Relaxed structures from a DFT study of these cases:
- MoO2Cl2 adsorbed on a full inhibitor layer of CF3C2H4SH (bound by CF3C2H4SH + NH2* → C3H4SF3* + NH3; 3.4 per nm²) on amorphous Si3N4 with 4.3 NH2 and 4.3 NH per nm²
- the reaction [C3H4F3S]* + MoO2Cl2 → Cl* + [C3H4F3S]MoO2Cl at a full inhibitor layer of CF3C2H4SH (bound by CF3C2H4SH + NH2* → C3H4SF3* + NH3; 3.4 per nm²) on amorphous Si3N4 with 4.3 NH2 and 4.3 NH per nm²
- the reaction N-H* + MoO2Cl2 → N-MoO2Cl* + HCl at a full inhibitor layer of CF3C2H4SH (bound by CF3C2H4SH + NH2* → C3H4SF3* + NH3; 3.4 per nm²) on amorphous Si3N4 with 4.3 NH2 and 4.3 NH per nm²
- MoO2Cl2 adsorbed on a full inhibitor layer of CF3C2H4SH (bound by CF3C2H4SH + NH2* → C3H4SF3* + NH3; 3.4 per nm²), less one molecule per cell, on amorphous Si3N4 with 4.3 NH2 and 4.3 NH per nm²
- the reaction N-H* + MoO2Cl2 → N-MoO2Cl* + HCl at a full inhibitor layer of CF3C2H4SH (bound by CF3C2H4SH + NH2* → C3H4SF3* + NH3; 3.4 per nm²), less one molecule per cell, on amorphous Si3N4 with 4.3 NH2 and 4.3 NH per nm²
- the reaction [C3H4F3S]* + MoO2Cl2 → Cl* + [C3H4F3S]MoO2Cl at a full inhibitor layer of CF3C2H4SH (bound by CF3C2H4SH + NH2* → C3H4SF3* + NH3; 3.4 per nm²), less one molecule per cell, on amorphous Si3N4 with 4.3 NH2 and 4.3 NH per nm²

They can include metastable forms and reference structures, such as a clean host or a free molecule. Learned potentials proposed many of the starting structures, and made any amorphous part.

A slab (C12Cl2F12H36MoN42O2S4Si31), relaxed in r2SCAN+rVV10 with the first 39 atoms held:
142
Lattice="10.7284 0 0 0.5929 10.8538 0 0 0 27.5" pbc="T T F"
H 2.188 4.547 6
H 5.754 2.33 6.18
H 10.494 4.261 6.169
H 3.997 7.335 6.398
H 6.981 8.052 6.417
H 3.483 2.948 6.589
H 6.258 10.457 6.727
H 5.228 4.859 6.786
Si 1.007 4.577 6.898
H 1.956 8.568 7.009
H 10.335 1.802 7.178
N 3.734 6.919 7.282
Si 5.192 1.868 7.478
N 3.711 2.662 7.536
N 8.811 6.255 7.483
H 2.967 10.382 7.474
N 5.474 0.144 7.553
H 8.732 0.884 7.605
H 11.187 8.916 7.608
N 0.959 6.191 7.706
Si 7.428 7.49 7.714
N 8.138 0.096 7.828
Si 4.791 5.75 7.882
Si 2.231 7.385 7.867
N 10.335 8.554 8.019
N 1.193 3.546 8.275
Si 10.277 6.88 8.401
N 3.258 10.443 8.433
Si 10.619 2.415 8.501
N 6.178 6.616 8.522
Si 6.697 0.455 8.707
N 6.376 2.136 8.839
Si 2.889 3.427 8.774
Si 9.291 9.658 8.783
Si 8.696 4.95 8.914
N 7.897 8.588 8.904
N 9.094 3.269 8.985
N 3.942 4.813 9.137
N 2.371 7.853 9.543
Si 2.253 0.797 9.613
N 0.536 1.148 9.571
Si 3.482 9.26 9.63
Si 7.493 3.031 9.849
N 9.797 5.954 9.78
N 7.274 4.741 9.895
N 3.07 2.267 10.003
N 4.982 8.646 10.024
Si 6.643 8.916 10.04
Si 6.426 6.2 10.214
N 7.105 10.529 10.347
N 9.646 10.529 10.318
Si 3.935 5.09 10.822
N 3.409 10.56 10.8
Si 10.522 0.283 10.914
Si 1.97 7.066 11.097
N 7.042 7.587 11.093
N 5.011 6.287 11.228
N 2.316 5.341 11.29
Si 10.037 5.76 11.444
N 7.767 2.476 11.486
Si 8.427 10.317 11.511
Si 3.664 2.453 11.617
N 4.658 3.792 11.615
Si 4.699 7.936 11.623
N 0.961 9.699 11.618
N 11.104 7.075 11.684
N 10.532 4.121 11.812
N 3.035 7.986 12.14
N 4.744 1.252 12.195
Si 4.366 10.699 12.237
N 10.498 1.373 12.299
Si 9.432 2.787 12.319
Si 1.443 4.262 12.37
Si 10.642 8.565 12.402
N 8.961 8.843 12.359
H 5.029 4.061 12.524
N 8.758 6.037 12.546
Si 7.907 7.494 12.549
Si 6.45 1.738 12.556
N 2.243 2.723 12.603
N 5.263 9.272 12.609
Si 2.139 9.354 12.835
N 7.384 0.357 12.894
H 8.54 5.265 13.176
Si 1.294 1.409 13.27
N 2.943 10.82 13.31
H 5.344 9.114 13.61
H 8.018 10.723 13.776
N 9.022 3.32 13.889
N 0.877 8.743 13.853
S 1.247 5.188 14.309
S 6.139 2.913 14.357
H 9.834 3.578 14.447
S 6.714 7.464 14.353
H 8.417 2.768 14.484
H 3.573 4.528 14.512
H 1.033 7.98 14.5
H 3.871 2.083 14.572
H 3.38 6.29 14.561
H 5.92 10.828 14.666
C 2.967 5.342 14.916
H 9.779 7.134 14.902
C 4.769 2.014 15.182
H 0.647 10.493 15.159
S 0.94 1.905 15.32
H 7.929 5.623 15.367
C 5.01 0.555 15.534
C 7.791 6.681 15.599
C 9.122 7.403 15.731
H 8.988 8.488 15.73
C 10.645 0.475 15.847
H 9.606 0.799 15.792
H 4.067 0.131 15.885
F 7.309 0.436 16.149
H 4.596 2.592 16.092
C 2.931 5.285 16.439
H 7.21 6.754 16.52
F 2.546 9.458 16.467
C 6.034 0.305 16.609
F 5.272 4.927 16.626
H 2.677 4.278 16.78
H 2.176 5.967 16.837
F 4.56 6.964 16.814
O 8.818 3.039 16.851
C 9.848 7.049 16.994
F 11.091 7.583 17.012
C 4.236 5.68 17.071
F 10.006 5.708 17.134
F 6.532 9.905 17.088
C 0.206 0.018 17.269
H 10.789 10.114 17.544
C 2.159 10.255 17.488
F 2.536 0.331 17.64
F 5.911 1.146 17.649
H 0.118 0.826 17.996
F 9.219 7.484 18.096
F 4.199 5.54 18.407
Mo 8.956 3.199 18.518
F 2.174 9.502 18.603
Cl 0.381 3.54 19.09
O 8.517 1.715 19.159
Cl 7.53 4.765 19.261

A slab (C12Cl2F12H36MoN42O2S4Si31), relaxed in r2SCAN+rVV10 with the first 39 atoms held:
142
Lattice="10.7284 0 0 0.5929 10.8538 0 0 0 27.5" pbc="T T F"
H 2.188 4.547 6
H 5.754 2.33 6.18
H 10.494 4.261 6.169
H 3.997 7.335 6.398
H 6.981 8.052 6.417
H 3.483 2.948 6.589
H 6.258 10.457 6.727
H 5.228 4.859 6.786
Si 1.007 4.577 6.898
H 1.956 8.568 7.009
H 10.335 1.802 7.178
N 3.734 6.919 7.282
Si 5.192 1.868 7.478
N 3.711 2.662 7.536
N 8.811 6.255 7.483
H 2.967 10.382 7.474
N 5.474 0.144 7.553
H 8.732 0.884 7.605
H 11.187 8.916 7.608
N 0.959 6.191 7.706
Si 7.428 7.49 7.714
N 8.138 0.096 7.828
Si 4.791 5.75 7.882
Si 2.231 7.385 7.867
N 10.335 8.554 8.019
N 1.193 3.546 8.275
Si 10.277 6.88 8.401
N 3.258 10.443 8.433
Si 10.619 2.415 8.501
N 6.178 6.616 8.522
Si 6.697 0.455 8.707
N 6.376 2.136 8.839
Si 2.889 3.427 8.774
Si 9.291 9.658 8.783
Si 8.696 4.95 8.914
N 7.897 8.588 8.904
N 9.094 3.269 8.985
N 3.942 4.813 9.137
N 2.371 7.853 9.543
Si 2.253 0.796 9.613
N 0.535 1.143 9.569
Si 3.482 9.26 9.631
Si 7.493 3.03 9.847
N 9.8 5.955 9.777
N 7.274 4.741 9.894
N 3.075 2.262 9.997
N 4.981 8.642 10.021
Si 6.642 8.918 10.041
Si 6.425 6.2 10.214
N 7.107 10.53 10.348
N 9.648 10.52 10.324
Si 3.932 5.09 10.823
N 3.41 10.56 10.805
Si 10.525 0.279 10.917
Si 1.969 7.067 11.099
N 7.041 7.587 11.092
N 5.009 6.287 11.231
N 2.312 5.34 11.291
Si 10.041 5.757 11.438
N 7.77 2.471 11.479
Si 8.424 10.318 11.517
Si 3.66 2.448 11.613
N 4.649 3.79 11.612
Si 4.699 7.937 11.624
N 0.962 9.697 11.634
N 11.104 7.076 11.691
N 10.528 4.114 11.789
N 3.035 7.986 12.146
N 4.744 1.254 12.202
Si 4.371 10.697 12.24
N 10.499 1.37 12.295
Si 9.438 2.781 12.309
Si 1.436 4.243 12.352
Si 10.64 8.564 12.416
N 8.958 8.845 12.374
H 5.021 4.057 12.522
N 8.76 6.032 12.528
Si 7.912 7.489 12.541
Si 6.451 1.749 12.552
N 2.229 2.705 12.583
N 5.273 9.275 12.596
N 7.371 0.359 12.897
Si 2.135 9.345 12.853
H 8.516 5.256 13.144
Si 1.295 1.39 13.279
N 2.951 10.81 13.322
H 5.494 9.14 13.578
H 8.067 10.768 13.795
N 9.044 3.31 13.88
N 0.865 8.74 13.876
S 6.151 2.992 14.305
S 1.208 5.124 14.304
S 6.727 7.373 14.342
H 9.82 3.675 14.421
H 8.476 2.748 14.5
H 3.504 4.401 14.548
H 3.368 6.169 14.513
H 0.992 7.95 14.498
H 3.954 1.969 14.557
C 2.928 5.253 14.914
H 5.503 0.031 15.022
H 8.706 6.21 15.124
C 4.826 2.098 15.195
S 0.957 1.836 15.357
H 9.185 8.703 15.381
C 7.988 6.896 15.572
C 5.226 0.759 15.789
H 1.004 10.375 15.806
H 2.741 10.645 15.894
H 4.55 2.779 15.999
C 1.177 0.201 16.175
F 7.581 0.831 16.166
C 8.666 8.129 16.154
H 4.374 0.352 16.334
H 7.441 6.348 16.339
C 2.889 5.267 16.437
H 7.933 8.781 16.628
F 5.245 4.997 16.655
F 10.728 7.083 16.686
C 6.37 0.836 16.774
O 8.996 4.131 16.768
H 2.653 4.274 16.824
H 2.118 5.949 16.8
F 4.459 7.012 16.758
C 4.178 5.725 17.061
C 9.686 7.779 17.198
F 6.314 1.943 17.535
F 6.956 10.633 17.612
C 1.037 0.342 17.685
F 10.199 8.877 17.781
H 0.178 0.96 17.947
F 2.696 2.058 17.895
H 1.455 10.21 18.12
F 9.167 7.014 18.188
F 3.291 0.024 18.327
C 2.245 0.884 18.397
Mo 9.142 3.801 18.408
F 4.13 5.637 18.401
O 9.093 2.133 18.571
Cl 0.423 4.489 19.144
Cl 7.4 4.676 19.519
F 1.992 1.088 19.699

A slab (C12F12H36N42S4Si31), relaxed in r2SCAN+rVV10 with the first 39 atoms held:
137
Lattice="10.7284 0 0 0.5929 10.8538 0 0 0 27.5" pbc="T T F"
H 2.188 4.547 6
H 5.754 2.33 6.18
H 10.494 4.261 6.169
H 3.997 7.335 6.398
H 6.981 8.052 6.417
H 3.483 2.948 6.589
H 6.258 10.457 6.727
H 5.228 4.859 6.786
Si 1.007 4.577 6.898
H 1.956 8.568 7.009
H 10.335 1.802 7.178
N 3.734 6.919 7.282
Si 5.192 1.868 7.478
N 3.711 2.662 7.536
N 8.811 6.255 7.483
H 2.967 10.382 7.474
N 5.474 0.144 7.553
H 8.732 0.884 7.605
H 11.187 8.916 7.608
N 0.959 6.191 7.706
Si 7.428 7.49 7.714
N 8.138 0.096 7.828
Si 4.791 5.75 7.882
Si 2.231 7.385 7.867
N 10.335 8.554 8.019
N 1.193 3.546 8.275
Si 10.277 6.88 8.401
N 3.258 10.443 8.433
Si 10.619 2.415 8.501
N 6.178 6.616 8.522
Si 6.697 0.455 8.707
N 6.376 2.136 8.839
Si 2.889 3.427 8.774
Si 9.291 9.658 8.783
Si 8.696 4.95 8.914
N 7.897 8.588 8.904
N 9.094 3.269 8.985
N 3.942 4.813 9.137
N 2.371 7.853 9.543
Si 2.256 0.798 9.613
N 0.538 1.146 9.566
Si 3.482 9.26 9.632
Si 7.492 3.031 9.85
N 9.794 5.959 9.78
N 7.275 4.742 9.895
N 3.075 2.267 10.003
N 4.982 8.644 10.023
Si 6.643 8.917 10.04
Si 6.425 6.201 10.215
N 7.104 10.53 10.345
N 9.646 10.531 10.314
Si 3.933 5.088 10.822
N 3.414 10.563 10.802
Si 10.522 0.284 10.909
Si 1.971 7.063 11.098
N 7.038 7.589 11.098
N 5.009 6.286 11.229
N 2.313 5.337 11.284
Si 10.034 5.761 11.442
N 7.765 2.478 11.488
Si 8.427 10.317 11.508
Si 3.662 2.453 11.622
N 4.656 3.792 11.619
Si 4.702 7.936 11.623
N 0.963 9.697 11.607
N 11.107 7.07 11.696
N 10.526 4.121 11.798
N 3.038 7.986 12.138
N 4.744 1.256 12.205
Si 4.37 10.701 12.24
N 10.494 1.371 12.292
Si 9.432 2.787 12.315
Si 1.436 4.257 12.362
Si 10.645 8.569 12.403
N 8.964 8.844 12.352
H 5.026 4.06 12.529
N 8.758 6.04 12.547
Si 6.453 1.739 12.561
N 2.232 2.72 12.597
Si 7.91 7.499 12.551
N 5.268 9.274 12.606
Si 2.139 9.355 12.826
N 7.381 0.353 12.89
H 8.531 5.266 13.173
Si 1.291 1.402 13.265
N 2.945 10.817 13.313
H 5.38 9.121 13.604
H 8.046 10.735 13.777
N 9.036 3.323 13.889
N 0.878 8.759 13.85
H 3.668 5.057 14.337
S 1.244 5.192 14.298
S 6.157 2.918 14.36
H 9.851 3.635 14.412
S 6.733 7.466 14.367
H 8.472 2.743 14.496
H 1.029 7.993 14.494
H 3.94 1.978 14.673
H 5.979 10.769 14.781
H 9.826 7.158 14.905
C 2.874 4.912 15.073
S 0.954 1.911 15.313
C 4.861 1.977 15.254
H 2.897 3.884 15.43
H 7.978 5.663 15.401
C 5.182 0.545 15.65
C 7.841 6.724 15.616
H 1.56 10.364 15.634
H 10.064 0.162 15.671
C 9.169 7.454 15.722
H 9.032 8.536 15.681
H 3.258 6.894 15.879
C 0.357 0.325 16.013
F 7.55 0.506 15.968
H 4.305 0.133 16.155
H 4.69 2.574 16.151
C 3.042 5.883 16.233
F 5.316 5.247 16.47
H 7.271 6.81 16.541
C 6.344 0.369 16.594
H 2.14 5.926 16.846
C 9.898 7.153 17.001
F 11.115 7.757 17.012
C 4.16 5.457 17.146
F 6.942 9.986 17.128
F 10.115 5.836 17.179
C 0.38 0.351 17.534
F 6.334 1.248 17.603
F 3.024 10.02 17.627
F 3.875 4.3 17.777
F 2.535 1.309 17.916
H 10.648 1.254 17.938
H 11.135 10.347 17.905
C 1.757 0.229 18.133
F 4.416 6.377 18.088
F 9.236 7.597 18.083
F 1.691 0.055 19.463

A slab (C12F12H36N42S4Si31), relaxed in r2SCAN+rVV10 with the first 39 atoms held:
137
Lattice="10.7284 0 0 0.5929 10.8538 0 0 0 27.5" pbc="T T F"
H 2.188 4.547 6
H 5.754 2.33 6.18
H 10.494 4.261 6.169
H 3.997 7.335 6.398
H 6.981 8.052 6.417
H 3.483 2.948 6.589
H 6.258 10.457 6.727
H 5.228 4.859 6.786
Si 1.007 4.577 6.898
H 1.956 8.568 7.009
H 10.335 1.802 7.178
N 3.734 6.919 7.282
Si 5.192 1.868 7.478
N 3.711 2.662 7.536
N 8.811 6.255 7.483
H 2.967 10.382 7.474
N 5.474 0.144 7.553
H 8.732 0.884 7.605
H 11.187 8.916 7.608
N 0.959 6.191 7.706
Si 7.428 7.49 7.714
N 8.138 0.096 7.828
Si 4.791 5.75 7.882
Si 2.231 7.385 7.867
N 10.335 8.554 8.019
N 1.193 3.546 8.275
Si 10.277 6.88 8.401
N 3.258 10.443 8.433
Si 10.619 2.415 8.501
N 6.178 6.616 8.522
Si 6.697 0.455 8.707
N 6.376 2.136 8.839
Si 2.889 3.427 8.774
Si 9.291 9.658 8.783
Si 8.696 4.95 8.914
N 7.897 8.588 8.904
N 9.094 3.269 8.985
N 3.942 4.813 9.137
N 2.371 7.853 9.543
Si 2.259 0.799 9.613
N 0.543 1.151 9.569
Si 3.48 9.26 9.635
N 9.799 5.955 9.774
Si 7.489 3.031 9.851
N 7.274 4.742 9.896
N 3.076 2.268 10.003
N 4.981 8.651 10.041
Si 6.642 8.917 10.039
Si 6.423 6.201 10.219
N 7.105 10.53 10.34
N 9.65 10.553 10.307
Si 3.934 5.087 10.823
N 3.414 10.563 10.8
Si 10.529 0.288 10.912
Si 1.973 7.067 11.101
N 7.024 7.595 11.103
N 5.007 6.284 11.235
N 2.316 5.34 11.291
Si 10.036 5.762 11.434
N 7.757 2.466 11.493
Si 8.433 10.334 11.495
Si 3.662 2.451 11.62
N 4.66 3.789 11.619
Si 4.71 7.937 11.641
N 0.962 9.7 11.612
N 11.105 7.075 11.683
N 10.525 4.119 11.796
N 3.036 7.989 12.148
N 4.739 1.244 12.193
Si 4.361 10.69 12.245
N 10.493 1.376 12.297
Si 9.429 2.79 12.315
N 8.963 8.852 12.313
Si 1.434 4.26 12.364
Si 10.639 8.569 12.393
H 4.993 4.07 12.539
N 8.738 6.034 12.508
Si 7.917 7.509 12.545
Si 6.439 1.725 12.556
N 2.241 2.726 12.602
N 5.264 9.266 12.653
Si 2.126 9.353 12.845
N 7.39 0.356 12.902
H 8.561 5.271 13.161
Si 1.293 1.411 13.265
N 2.934 10.821 13.305
H 5.239 9.108 13.659
H 7.848 10.596 13.694
N 9.008 3.342 13.876
N 0.851 8.752 13.855
S 1.185 5.193 14.289
H 8.342 2.828 14.438
S 6.089 2.896 14.376
H 9.814 3.575 14.451
S 6.903 7.554 14.452
H 0.974 7.97 14.487
H 4.186 1.405 14.621
H 3.402 6.091 14.597
H 3.401 4.318 14.692
H 10.138 0.082 14.99
C 2.867 5.223 14.991
H 8.953 6.403 15.038
H 7.541 5.342 15.162
C 4.916 1.837 15.303
S 0.924 1.942 15.294
C 7.921 6.34 15.381
H 6.304 0.169 15.499
F 4.571 9.949 15.818
C 10.627 0.526 15.857
H 4.386 2.52 15.966
C 5.631 0.766 16.118
H 1.146 10.623 16.289
H 8.936 1.759 16.448
C 2.736 5.296 16.508
F 5.037 4.785 16.811
H 2.025 6.071 16.805
F 4.463 6.876 16.835
C 5.264 10.644 16.752
C 9.56 0.959 16.852
H 6.225 1.215 16.916
H 2.375 4.349 16.914
C 7.859 6.608 16.875
H 8.916 0.103 17.07
H 8.285 7.582 17.125
C 4.041 5.636 17.17
F 9.957 5.573 17.258
H 6.838 6.58 17.252
F 8.198 4.311 17.363
F 3.768 0.396 17.538
F 5.919 9.74 17.504
C 8.652 5.56 17.616
F 10.767 2.591 18.097
C 10.085 1.433 18.184
F 3.956 5.595 18.506
F 0.185 0.529 18.744
F 8.601 5.742 18.942
F 9.072 1.637 19.048

A slab (C12Cl2F12H36MoN42O2S4Si31), relaxed in r2SCAN+rVV10 with the first 39 atoms held:
142
Lattice="10.7284 0 0 0.5929 10.8538 0 0 0 27.5" pbc="T T F"
H 2.188 4.547 6
H 5.754 2.33 6.18
H 10.494 4.261 6.169
H 3.997 7.335 6.398
H 6.981 8.052 6.417
H 3.483 2.948 6.589
H 6.258 10.457 6.727
H 5.228 4.859 6.786
Si 1.007 4.577 6.898
H 1.956 8.568 7.009
H 10.335 1.802 7.178
N 3.734 6.919 7.282
Si 5.192 1.868 7.478
N 3.711 2.662 7.536
N 8.811 6.255 7.483
H 2.967 10.382 7.474
N 5.474 0.144 7.553
H 8.732 0.884 7.605
H 11.187 8.916 7.608
N 0.959 6.191 7.706
Si 7.428 7.49 7.714
N 8.138 0.096 7.828
Si 4.791 5.75 7.882
Si 2.231 7.385 7.867
N 10.335 8.554 8.019
N 1.193 3.546 8.275
Si 10.277 6.88 8.401
N 3.258 10.443 8.433
Si 10.619 2.415 8.501
N 6.178 6.616 8.522
Si 6.697 0.455 8.707
N 6.376 2.136 8.839
Si 2.889 3.427 8.774
Si 9.291 9.658 8.783
Si 8.696 4.95 8.914
N 7.897 8.588 8.904
N 9.094 3.269 8.985
N 3.942 4.813 9.137
N 2.371 7.853 9.543
Si 2.245 0.794 9.611
N 0.527 1.142 9.568
Si 3.484 9.254 9.628
N 9.801 5.965 9.79
Si 7.487 3.034 9.854
N 7.274 4.745 9.891
N 3.061 2.264 9.999
N 4.988 8.651 10.034
Si 6.647 8.916 10.04
Si 6.43 6.206 10.218
N 9.636 10.517 10.317
N 7.106 10.525 10.351
Si 3.932 5.1 10.825
N 3.393 10.549 10.797
Si 10.502 0.286 10.908
Si 1.966 7.065 11.1
N 7.06 7.592 11.095
N 5.017 6.294 11.234
N 2.308 5.347 11.276
N 7.753 2.488 11.494
Si 10.038 5.763 11.457
Si 8.428 10.296 11.519
Si 3.656 2.46 11.609
N 4.646 3.803 11.628
Si 4.703 7.943 11.636
N 0.936 9.69 11.606
N 10.542 4.132 11.83
N 0.387 7.069 11.757
N 4.75 1.251 12.138
N 3.033 8.007 12.103
Si 4.378 10.709 12.219
N 10.469 1.377 12.289
Si 9.418 2.805 12.316
Si 1.455 4.283 12.401
N 8.977 8.831 12.396
H 4.998 4.066 12.546
N 8.735 6.012 12.539
Si 10.657 8.568 12.466
Si 6.44 1.711 12.555
N 2.236 2.729 12.598
Si 7.921 7.48 12.554
N 5.248 9.276 12.641
Si 2.17 9.397 12.756
N 7.367 0.329 12.884
H 8.583 5.246 13.199
Si 1.268 1.42 13.254
N 2.946 10.852 13.275
H 5.159 9.095 13.64
H 8.12 10.783 13.8
N 8.985 3.367 13.873
N 0.962 8.774 13.899
S 1.355 5.252 14.346
H 3.886 1.76 14.39
S 6.081 2.742 14.422
H 9.799 3.605 14.438
S 6.718 7.496 14.371
H 8.314 2.879 14.455
H 3.26 3.837 14.675
H 7.062 5.143 14.725
H 3.628 5.533 15.026
C 4.66 1.83 15.144
C 2.908 4.73 15.182
O 3.347 7.735 15.157
H 6.25 10.731 15.229
H 9.382 1.249 15.273
S 0.925 2.006 15.259
H 7.873 8.768 15.311
C 7.109 6.02 15.366
H 9.28 5.917 15.502
Mo 1.835 8.383 15.573
C 4.909 0.463 15.764
H 4.555 10.764 15.767
C 10.243 1.05 15.908
H 4.307 2.505 15.917
Cl 8.74 9.606 15.923
H 11.068 10.848 15.855
H 6.259 5.97 16.047
C 8.412 6.074 16.147
O 2.253 9.865 16.259
F 8.074 3.796 16.718
C 2.691 4.47 16.677
H 8.543 7.027 16.661
H 2.488 3.417 16.876
F 5.009 4.213 17.142
H 1.843 5.035 17.062
C 5.338 0.571 17.205
C 8.416 5.01 17.215
Cl 0.735 7.302 17.231
F 6.493 1.26 17.342
C 9.936 1.478 17.338
F 4.159 6.179 17.439
H 10.007 2.558 17.453
C 3.874 4.861 17.522
H 8.91 1.193 17.581
F 9.634 4.87 17.775
F 6.109 10.216 17.756
F 4.415 1.219 17.94
F 1.39 1.135 18.22
F 7.551 5.281 18.2
C 0.083 0.862 18.397
F 11.274 10.375 18.442
F 3.668 4.575 18.809
F 10.471 1.333 19.611

A slab (C12ClF12H35MoN42O2S4Si31), relaxed in r2SCAN+rVV10 with the first 39 atoms held:
140
Lattice="10.7284 0 0 0.5929 10.8538 0 0 0 27.5" pbc="T T F"
H 2.188 4.547 6
H 5.754 2.33 6.18
H 10.494 4.261 6.169
H 3.997 7.335 6.398
H 6.981 8.052 6.417
H 3.483 2.948 6.589
H 6.258 10.457 6.727
H 5.228 4.859 6.786
Si 1.007 4.577 6.898
H 1.956 8.568 7.009
H 10.335 1.802 7.178
N 3.734 6.919 7.282
Si 5.192 1.868 7.478
N 3.711 2.662 7.536
N 8.811 6.255 7.483
H 2.967 10.382 7.474
N 5.474 0.144 7.553
H 8.732 0.884 7.605
H 11.187 8.916 7.608
N 0.959 6.191 7.706
Si 7.428 7.49 7.714
N 8.138 0.096 7.828
Si 4.791 5.75 7.882
Si 2.231 7.385 7.867
N 10.335 8.554 8.019
N 1.193 3.546 8.275
Si 10.277 6.88 8.401
N 3.258 10.443 8.433
Si 10.619 2.415 8.501
N 6.178 6.616 8.522
Si 6.697 0.455 8.707
N 6.376 2.136 8.839
Si 2.889 3.427 8.774
Si 9.291 9.658 8.783
Si 8.696 4.95 8.914
N 7.897 8.588 8.904
N 9.094 3.269 8.985
N 3.942 4.813 9.137
N 2.371 7.853 9.543
Si 2.25 0.796 9.61
N 0.533 1.146 9.566
Si 3.485 9.253 9.626
N 9.798 5.968 9.792
Si 7.486 3.034 9.854
N 7.275 4.745 9.893
N 3.064 2.266 10.004
N 4.989 8.648 10.02
Si 6.648 8.917 10.04
Si 6.433 6.208 10.221
N 7.104 10.528 10.347
N 9.636 10.537 10.308
Si 3.932 5.095 10.824
N 3.398 10.55 10.795
Si 10.504 0.293 10.901
Si 1.969 7.061 11.097
N 7.046 7.6 11.107
N 5.016 6.288 11.231
N 2.307 5.341 11.278
N 7.749 2.485 11.496
Si 10.027 5.77 11.461
Si 8.431 10.309 11.509
Si 3.649 2.459 11.621
N 4.642 3.801 11.637
Si 4.713 7.94 11.622
N 0.94 9.694 11.592
N 10.533 4.137 11.831
N 0.389 7.068 11.755
N 3.037 8.005 12.097
N 4.743 1.254 12.16
Si 4.374 10.708 12.221
N 10.463 1.379 12.286
Si 9.412 2.809 12.321
Si 1.446 4.281 12.4
Si 10.658 8.573 12.444
N 8.985 8.845 12.362
N 8.725 6.029 12.541
Si 6.439 1.714 12.556
N 2.225 2.725 12.608
H 4.987 4.073 12.555
Si 7.915 7.506 12.578
N 5.242 9.275 12.626
Si 2.174 9.395 12.741
N 7.376 0.338 12.885
H 8.58 5.271 13.212
Si 1.257 1.41 13.251
N 2.942 10.85 13.272
H 5.163 9.046 13.616
H 8.013 10.719 13.776
N 8.986 3.375 13.878
N 0.959 8.777 13.89
S 6.088 2.751 14.428
H 9.799 3.627 14.438
S 1.342 5.23 14.353
S 6.848 7.679 14.43
H 8.312 2.897 14.464
H 3.866 1.81 14.572
H 3.248 3.808 14.694
H 7.028 5.282 14.734
H 5.84 10.564 14.714
H 3.612 5.504 15.05
O 3.353 7.721 15.144
H 9.33 1.218 15.221
C 4.744 1.77 15.211
C 2.888 4.702 15.196
S 0.887 1.936 15.269
C 7.095 6.151 15.385
C 4.996 0.319 15.581
H 9.252 5.947 15.572
Mo 1.844 8.377 15.553
C 10.166 1.006 15.883
H 10.959 10.792 15.864
F 7.32 0.075 15.993
H 6.226 6.131 16.045
H 4.657 10.779 16.004
H 4.536 2.342 16.113
C 8.38 6.151 16.197
O 2.255 9.853 16.26
C 6.091 0.086 16.589
C 2.654 4.438 16.688
H 8.533 7.115 16.684
F 7.959 3.897 16.798
H 2.473 3.38 16.88
H 1.787 4.982 17.061
F 4.975 4.25 17.16
Cl 0.693 7.317 17.195
F 6.553 9.754 17.198
C 9.843 1.484 17.294
C 8.323 5.11 17.285
H 9.924 2.567 17.373
F 6.139 1.031 17.54
H 8.814 1.218 17.539
C 3.819 4.857 17.543
F 4.058 6.183 17.484
F 9.519 4.939 17.885
F 1.28 1.195 18.244
F 7.439 5.428 18.24
C 10.701 0.895 18.383
F 11.195 10.406 18.435
F 3.618 4.542 18.828
F 10.317 1.366 19.584
